Relaxed structures: amorphous B50Si50 at 2.437 g/cm³

A learned potential made each cell by melting and quenching, and DFT then relaxed it at 0 K.

A cell of the glass, at a fixed density (B50Si50), relaxed in r2SCAN+rVV10:
100
Lattice="10.9838 0 0 0 10.9838 0 0 0 10.9838" pbc="T T T"
Si 2.305 5.066 0.077
Si 9.965 10.498 0.16
B 7.85 3.598 0.287
B 6.151 3.852 0.255
Si 8.093 6.664 0.322
B 7.026 2.043 0.419
Si 3.237 2.871 0.384
B 10.061 6.331 0.394
B 4.115 7.762 0.364
Si 10.318 1.868 0.472
Si 4.727 10.826 0.845
B 4.486 6.087 0.884
B 7.236 5 1.195
Si 7.299 8.686 1.234
B 5.295 8.898 1.21
B 8.598 2.424 1.369
Si 2.445 10.916 1.398
B 4.929 3.091 1.523
Si 1.402 2.012 1.556
B 5.483 4.83 1.558
B 5.798 1.391 1.682
B 7.611 1.013 1.818
B 1.523 5.814 1.81
B 10.835 5.917 1.79
B 8.351 10.344 1.783
Si 2.401 7.519 1.969
B 4.391 7.562 1.953
Si 10.122 9.191 2.245
B 8.26 3.919 2.38
Si 1.451 9.434 2.829
B 6.781 4.962 2.861
B 8.268 2.163 3.075
B 5.15 2.268 3.121
B 5.231 4.087 3.102
B 6.65 1.314 3.225
Si 9.937 4.609 3.333
Si 9.559 7.118 3.254
Si 5.65 8.355 3.288
Si 0.915 3.151 3.534
Si 2.063 5.245 3.7
Si 7.295 6.676 3.892
Si 8.909 10.266 4.032
Si 6.83 3.239 4.117
Si 6.451 10.531 4.122
Si 9.608 1.45 4.514
Si 4.161 5.039 4.507
B 2.209 9.664 4.598
Si 4.099 1.421 4.72
B 0.565 1.869 5.027
Si 3.994 8.966 5.074
Si 9.816 8.467 5.227
Si 2.033 0.533 5.376
Si 1.058 6.254 5.601
B 5.006 10.776 5.622
Si 1.039 8.565 5.713
Si 10.171 4.91 5.824
B 7.465 6.861 5.965
Si 4.079 3.323 6.099
Si 4.312 6.83 6.103
Si 6.403 3.673 6.449
Si 8.575 0.855 6.54
Si 6.755 10.268 6.485
Si 0.631 3.026 6.698
B 8.797 5.998 6.847
B 8.772 7.78 6.79
B 7.089 5.48 7.003
B 6.056 6.923 7.041
B 7.116 8.353 6.953
B 4.365 10.165 7.111
B 2.455 3.855 7.27
B 2.763 10.971 7.294
Si 2.545 5.879 7.372
Si 1.181 9.575 7.842
Si 10.288 0.19 8.004
Si 7.534 2.32 7.981
B 9.232 6.984 8.331
B 0.219 2.028 8.402
B 8.183 5.533 8.441
B 8.14 8.407 8.407
B 3.767 0.629 8.517
B 6.463 6.054 8.545
B 6.416 7.875 8.522
Si 3.732 3.346 8.649
Si 4.787 9.17 8.85
Si 1.778 0.888 8.985
B 2.412 6.713 9.222
Si 8.557 10.197 9.323
Si 8.693 3.832 9.42
B 7.721 6.965 9.365
B 1.553 8.29 9.479
Si 5.261 4.855 9.634
Si 6.814 0.881 9.689
B 10.522 2.846 9.7
Si 10.839 7.117 9.675
B 4.897 0.178 9.779
B 3.655 1.625 9.787
B 3.336 8.05 9.844
B 3.785 6.328 10.31
Si 10.915 4.684 10.546
Si 1.283 10.054 10.545

A cell of the glass, at a fixed density (B50Si50), relaxed in r2SCAN+rVV10:
100
Lattice="10.9838 0 0 0 10.9838 0 0 0 10.9838" pbc="T T T"
Si 8.555 9.523 0.093
B 9.347 6.097 0.189
Si 5.829 2.75 0.394
B 10.165 1.151 0.592
Si 4.001 5.667 0.572
Si 2.805 1.437 0.928
B 1.468 2.979 1.048
Si 7.826 3.467 1.238
B 1.89 10.571 1.246
B 0.168 10.757 1.29
Si 5.817 6.722 1.77
Si 8.707 1.406 1.919
Si 2.257 4.669 1.919
B 7.986 10.409 1.901
Si 1.11 6.746 2.007
Si 0.285 1.776 2.151
Si 4.688 1.808 2.182
Si 9.711 6.389 2.171
Si 4.888 8.932 2.171
Si 6.093 10.885 2.481
Si 2.772 9.685 2.856
Si 10.513 9.774 2.933
Si 8.344 4.633 3.209
B 9.324 8.072 3.203
B 8.443 9.537 3.268
B 1.871 7.918 3.47
B 9.866 2.056 3.578
B 4.138 2.875 3.828
B 3.016 4.144 3.79
Si 6.334 5.593 3.885
B 0.731 8.782 4.339
B 9.601 3.509 4.463
B 4.718 4.442 4.491
B 8.291 8.424 4.543
Si 6.808 0.554 4.56
Si 2.462 0.253 4.738
Si 9.791 0.446 4.829
Si 3.012 7.217 4.944
Si 10.25 7.365 4.909
B 8.152 10.12 4.923
B 0.507 10.33 4.911
B 2.945 2.323 4.99
B 3.305 5.272 5.145
B 1.789 4.383 5.179
Si 10.803 5.032 5.186
B 4.873 2.909 5.408
B 6.417 2.191 5.629
Si 7.121 7.136 5.554
Si 8.037 3.345 5.86
Si 4.963 8.195 5.967
B 0.154 8.867 6.009
B 1.91 3.043 6.248
B 4.472 4.421 6.285
Si 4.238 10.474 6.285
B 3.577 2.94 6.73
B 2.741 4.552 6.669
Si 9.451 1.658 6.771
Si 1.823 7.95 6.859
Si 7.99 10.127 6.949
Si 6.148 0.766 7.006
B 9.991 5.568 7.029
B 8.352 6.435 7.262
B 8.55 4.654 7.353
Si 0.437 2.613 7.532
Si 10.186 9.344 7.782
Si 5.493 5.259 7.888
Si 1.878 5.852 8.035
Si 2.899 9.612 8.016
B 10.156 4.24 8.103
Si 4.59 7.486 8.175
Si 6.659 8.616 8.275
Si 4.134 2.076 8.535
B 7.423 5.434 8.465
B 10.898 5.9 8.493
B 9.643 7.423 8.502
B 7.887 7.151 8.823
Si 8.536 1.996 8.927
B 8.575 4 9.006
B 0.923 1.5 9.165
B 1.821 10.796 9.247
B 0.093 10.682 9.252
Si 6.328 1.324 9.514
B 2.688 1.245 9.724
Si 4.835 4.164 9.823
Si 2.559 4.429 9.837
B 10.2 1.205 9.898
B 10.551 6.816 9.968
Si 6.481 10.069 10.045
Si 10.292 4.456 10.166
Si 3.368 7.566 10.229
B 8.968 7.592 10.258
B 1.807 2.626 10.356
B 8.354 4.61 10.668
Si 7.367 6.396 10.732
B 10.189 10.626 10.745
B 2.78 10.74 10.738
B 0.104 2.592 10.818
Si 1.084 7.856 10.842
B 0.978 9.929 10.775
Si 4.409 9.541 10.97

A cell of the glass, at a fixed density (B50Si50), relaxed in r2SCAN+rVV10:
100
Lattice="10.9838 0 0 0 10.9838 0 0 0 10.9838" pbc="T T T"
Si 7.597 0.315 0.029
B 6.713 4.611 0.02
Si 0.414 9.479 0.02
Si 9.504 2.06 0.174
Si 1.617 6.287 0.441
Si 4.546 2.189 0.478
B 8.695 7.912 0.669
B 2.762 3.02 0.843
B 6.947 8.389 0.815
B 8.201 9.539 0.751
Si 3.487 4.965 0.947
Si 3.773 10.758 0.927
B 5.75 0.601 1.074
Si 2.348 8.428 1.085
B 9.855 9.061 1.3
B 7.728 5.078 1.429
B 9.321 4.355 1.451
Si 1.412 0.526 1.656
B 8.739 1.107 1.84
Si 10.789 5.821 1.83
Si 6.14 3.856 1.942
B 7.085 0.651 2.112
B 1.766 2.449 2.087
B 9.674 7.488 2.137
B 9.271 2.742 2.192
Si 7.616 6.958 2.197
B 5.799 1.843 2.312
Si 10.187 10.764 2.418
B 4.731 5.072 2.591
Si 6.725 9.542 2.636
B 3.539 8.059 2.683
Si 0.112 3.239 2.812
B 8.115 3.966 2.791
B 4.436 6.622 2.788
B 7.7 2.14 2.964
B 10.315 8.769 3.142
Si 4.45 9.912 3.058
B 9.004 7.663 3.823
Si 4.603 1.148 3.868
Si 2.381 1.857 3.923
Si 0.381 5.204 3.989
B 7.432 8.232 3.991
B 4.324 5.638 4.211
B 3.634 7.131 4.206
B 3.082 8.708 4.21
Si 1.037 8.929 4.439
Si 8.031 4.638 4.796
Si 9.649 10.724 4.82
Si 0.992 0.213 4.903
Si 7.936 1.386 4.887
Si 2.37 5.439 5.093
Si 9.668 6.306 5.199
Si 5.699 4.763 5.421
Si 6.358 8.051 5.702
Si 2.19 3.211 5.819
Si 5.795 1.268 5.904
Si 4.105 8.849 6.013
B 1.007 8.087 6.346
Si 8.751 3.01 6.431
B 5.246 3.094 6.539
B 1.714 6.508 6.638
Si 0.036 2.757 6.846
B 4.532 10.773 6.839
B 10.819 6.87 6.877
B 3.631 2.587 7.013
Si 9.512 9.893 7.077
Si 1.571 0.026 7.162
B 2.655 7.926 7.153
B 3.296 0.88 7.351
Si 6.066 6.277 7.357
Si 7.307 9.388 7.4
B 10.81 8.485 7.629
B 6.113 10.948 7.56
B 1.486 9.117 7.722
Si 6.507 4.035 7.818
Si 10.563 0.769 8.042
B 4.554 3.372 8.247
Si 0.751 5.577 8.189
B 2.575 6.519 8.244
B 8.066 2.898 8.446
Si 4.226 5.412 8.556
B 3.447 2.059 8.691
B 10.615 7.167 8.802
Si 4.46 0.143 8.878
Si 6.778 1.361 8.905
B 2.447 8.192 8.905
Si 0.114 3.597 8.997
Si 7.014 7.706 9.038
B 0.704 8.539 9.209
B 5.019 2.111 9.53
B 1.346 6.936 9.54
B 9.206 3.472 9.77
B 7.564 3.874 9.781
Si 1.972 2.527 10.013
Si 8.973 6.781 9.983
Si 4.019 9.007 10.104
Si 0.336 0.822 10.339
Si 5.181 5.919 10.594
B 5.702 7.92 10.647
B 8.544 4.922 10.798

A cell of the glass, at a fixed density (B50Si50), relaxed in r2SCAN+rVV10:
100
Lattice="10.9838 0 0 0 10.9838 0 0 0 10.9838" pbc="T T T"
Si 3.693 3.151 0.041
B 0.585 2.903 0.076
Si 10.844 10.486 0.346
Si 1.178 6.314 0.385
B 9.233 4.474 0.543
B 8.057 5.644 0.537
B 6.325 5.594 0.554
Si 3.487 0.957 0.924
B 10.068 3.073 0.92
Si 5.65 3.763 0.963
B 8.672 7.397 1.125
B 8.069 9.348 1.053
Si 2.078 4.319 1.2
B 6.306 9.319 1.187
Si 2.751 7.936 1.313
Si 8.623 1.597 1.404
Si 5.496 7.331 1.404
B 9.138 10.617 1.6
B 0.747 2.922 1.813
B 7.269 6.411 1.908
Si 10.624 7.29 1.947
Si 0.954 9.23 1.9
Si 5.313 10.927 2.065
B 7.355 8.137 2.187
B 3.984 7.079 2.624
Si 1.95 1.457 2.667
Si 3.698 5.054 2.836
Si 6.636 1.862 2.858
Si 10.106 3.178 2.952
B 5.606 3.79 3.002
B 9.448 10.558 3.206
Si 7.011 5.199 3.511
Si 0.993 10.529 3.769
Si 4.285 9.958 3.98
Si 0.134 6.312 4.091
Si 9.25 4.874 4.234
B 4.213 7.787 4.166
Si 7.46 8.422 4.185
B 5.116 2.948 4.384
Si 3.389 1.966 4.563
Si 2.304 5.221 4.738
B 10.122 10.749 4.661
Si 9.883 1.738 4.813
B 8.556 9.945 4.875
B 5.569 8.674 4.952
B 2.455 10.026 5.049
Si 7.471 1.742 5.154
B 3.832 0.186 5.535
Si 6.089 5.679 5.615
B 3.262 6.859 5.559
B 2.399 3.359 5.671
B 4.873 7.265 5.697
B 5.52 10.295 5.706
B 6.076 2.946 5.865
Si 10.904 7.889 5.912
B 7.155 10.919 5.902
B 9.917 9.625 5.964
Si 0.608 2.656 6.233
B 4.963 4.07 6.154
Si 7.874 7.014 6.206
Si 2.148 8.411 6.304
Si 9.83 4.139 6.39
B 8.3 9.817 6.581
B 3.386 4.211 6.781
B 5.202 8.793 6.791
Si 2.496 10.776 7.047
B 4.491 10.495 7.08
B 3.861 7.512 7.174
Si 9.877 6.238 7.251
Si 6.963 8.533 7.749
B 3.626 9.124 7.776
B 7.649 10.683 7.771
Si 5.417 2.964 7.857
Si 9.798 10.366 7.866
Si 10.729 1.482 8.117
B 2.726 4.949 8.148
Si 1.168 6.22 8.068
Si 4.732 0.764 8.603
Si 9.29 3.289 8.556
B 2.598 1.068 8.706
Si 3.095 3.082 8.778
Si 3.839 6.432 9.041
Si 7.136 3.967 9.083
Si 6.824 0.187 9.541
B 0.819 7.48 9.606
B 7.059 7.806 9.638
Si 10.232 5.922 9.7
Si 10.322 8.961 9.678
Si 3.66 9.171 9.865
B 7.102 5.814 10.021
B 3.099 0.14 10.101
Si 1.041 1.198 10.113
B 5.606 6.746 10.198
B 10.315 3.916 10.329
B 8.535 6.812 10.312
B 2.459 7.493 10.254
B 8.533 8.473 10.514
B 5.545 8.505 10.618
B 7.048 9.478 10.617
Si 7.091 2.266 10.722

A cell of the glass, at a fixed density (B50Si50), relaxed in r2SCAN+rVV10:
100
Lattice="10.9838 0 0 0 10.9838 0 0 0 10.9838" pbc="T T T"
B 0.667 6.808 0.023
B 0.902 3.125 0.148
B 2.49 6.236 0.129
B 3.493 4.579 0.155
B 2.245 9.593 0.152
Si 0.364 1.183 0.349
Si 5.553 4.614 0.459
Si 3.501 7.934 0.485
Si 5.869 0.137 0.593
B 2.174 0.23 0.818
B 10.766 5.562 0.788
B 6.72 7.811 0.821
B 2.414 3.45 1.056
Si 9.469 9.614 1.142
Si 8.079 2.215 1.345
B 0.937 4.337 1.635
B 2.648 5.111 1.636
Si 9.065 5.598 1.626
B 1.226 6.116 1.552
B 5.145 7.899 1.58
B 6.103 6.356 1.67
B 6.231 9.339 1.656
Si 5.67 2.355 1.811
Si 3.121 1.735 1.892
B 7.754 6.942 1.895
B 7.899 8.676 1.872
Si 9.776 0.772 2.091
Si 2.222 9.499 2.154
Si 8.698 3.819 2.942
Si 0.968 7.626 2.944
B 5.204 6.976 3.073
B 5.309 8.814 3.073
Si 3.713 5.613 3.347
B 6.857 6.431 3.341
B 6.987 9.273 3.276
Si 0.049 3.884 3.403
B 8.014 7.806 3.433
Si 3.857 10.015 3.809
Si 3.085 1.245 4.229
Si 10.332 1.803 4.211
B 6.349 7.863 4.17
Si 6.363 2.19 4.292
Si 9.969 7.75 4.262
Si 7.113 10.916 4.387
Si 7.176 4.786 4.465
Si 2.522 7.093 4.648
Si 4.886 4.231 4.88
Si 10.775 5.602 5.003
Si 1.009 0.603 5.403
B 4.499 2.195 5.41
Si 8.418 2.492 5.715
Si 5.21 0.259 5.78
Si 3.76 8.804 5.796
Si 10.681 9.543 5.762
Si 5.869 7.799 6.105
Si 8.688 10.69 6.071
B 7.813 4.494 6.426
Si 1.634 5.98 6.417
Si 9.84 4.426 6.715
Si 5.254 5.671 6.859
B 8.698 1.308 7.311
Si 4.167 2.784 7.344
Si 7.48 9.111 7.259
B 0.947 1.175 7.379
B 8.348 5.544 7.618
Si 3.27 4.918 7.717
B 10.767 8.996 7.741
Si 2.76 9.374 7.779
Si 0.397 3.121 7.883
B 6.787 4.888 7.895
Si 1.233 7.56 8.033
B 10.276 1.24 8.083
Si 5.989 10.871 8.199
B 2.021 0.172 8.437
B 7.329 1.395 8.376
Si 6.216 3.009 8.44
B 0.332 10.882 8.396
B 9.197 8.664 8.649
Si 9.251 6.672 9.042
B 8.933 1.66 9.068
B 7.326 5.967 9.107
Si 3.269 1.676 9.184
B 7.679 9.35 9.248
B 10.602 9.639 9.299
B 0.972 4.152 9.547
B 2.61 4.999 9.603
B 1.401 6.215 9.571
Si 4.192 9.14 9.584
B 10.201 0.411 9.722
B 6.936 4.389 9.803
Si 6.684 7.734 9.842
B 4.671 0.105 9.906
Si 7.657 0.29 10.088
B 10.723 5.728 10.055
B 9.125 9.886 10.106
B 2.845 10.852 10.053
B 2.52 3.342 10.286
Si 8.688 3.298 10.272
B 10.548 4.131 10.66
Si 0.393 8.775 10.963

A cell of the glass, at a fixed density (B50Si50), relaxed in r2SCAN+rVV10:
100
Lattice="10.9838 0 0 0 10.9838 0 0 0 10.9838" pbc="T T T"
Si 3.855 7.471 0.06
B 5.324 10.179 0.121
Si 2.101 10.768 0.181
Si 0.875 2.714 0.381
Si 4.779 3.92 0.362
B 1.456 4.675 0.501
Si 8.748 0.035 0.674
Si 10.85 8.282 0.839
B 5.231 0.741 0.895
B 8.837 8.967 0.896
B 3.097 5.033 0.983
Si 10.85 5.905 0.986
B 3.561 1.289 1.066
B 7.962 3.944 1.066
B 3.966 10.507 1.145
Si 0.029 0.487 1.25
Si 6.506 8.897 1.152
B 7.238 5.608 1.36
B 6.302 4.136 1.755
B 9.014 5.255 1.772
B 3.196 6.576 1.815
Si 6.992 1.001 2.048
B 1.78 5.493 1.971
B 7.459 2.916 2.445
Si 1.851 8.026 2.423
B 9.102 3.651 2.517
Si 10.889 2.717 2.713
Si 3.315 2.24 2.882
B 6.275 5.511 2.91
B 7.944 6.282 2.85
Si 8.341 8.335 2.887
Si 3.481 9.871 2.945
B 6.538 9.148 3.188
Si 1.846 4.056 3.398
Si 4.446 6.345 3.394
Si 10.972 0.478 3.58
B 6.413 3.822 3.573
B 9.027 5.12 3.614
B 6.944 10.786 3.657
B 5.272 10.107 3.949
B 8.141 3.564 4.035
Si 2.24 0.493 4.153
B 7.342 5.201 4.271
Si 9.872 9.478 4.321
Si 5.096 2.495 4.428
Si 0.643 7.918 4.428
Si 5.449 8.258 4.628
B 5.847 0.579 4.779
Si 10.21 6.114 4.982
B 3.602 5.707 5.097
B 7.644 0.304 5.297
B 2.273 4.615 5.319
Si 8.705 2.122 5.514
Si 2.43 2.56 5.603
B 3.847 7.349 5.58
B 4.96 10.346 5.658
Si 2.262 8.513 6.025
Si 6.933 6.163 6.078
Si 0.039 2.286 6.185
B 9.086 9.557 6.164
B 4.309 2.88 6.33
B 3.857 4.53 6.324
Si 0.497 4.672 6.26
Si 3.127 10.75 6.273
B 6.286 0.206 6.435
Si 8.863 7.509 6.427
B 5.436 7.559 6.483
B 4.496 6.1 6.588
B 7.681 10.266 6.859
Si 5.682 1.874 7.412
Si 5.681 9.404 7.467
Si 7.762 2.842 7.708
Si 10.349 9.866 7.764
Si 2.934 3.509 8.012
B 3.841 5.389 8.052
Si 0.267 1.002 8.212
Si 7.464 5.071 8.202
B 3.379 0.365 8.28
Si 1.587 8.661 8.267
Si 0.68 4.278 8.513
Si 9.127 6.761 8.63
Si 8.23 10.298 8.881
B 4.809 1.164 9.016
B 3.279 1.932 9.159
Si 2.636 6.549 9.225
B 4.686 10.29 9.188
B 2.018 0.722 9.26
B 2.777 10.017 9.258
Si 5.386 5.207 9.411
Si 10.396 2.64 9.584
Si 0.2 7.29 9.702
B 7.559 0.876 10.055
B 1.074 5.469 10.064
Si 8.026 8.275 10.091
B 5.872 0.606 10.198
Si 8.218 2.795 10.235
B 4.387 2.025 10.641
B 3.764 9.482 10.625
B 2.53 1.761 10.718
Si 6.294 6.841 10.967
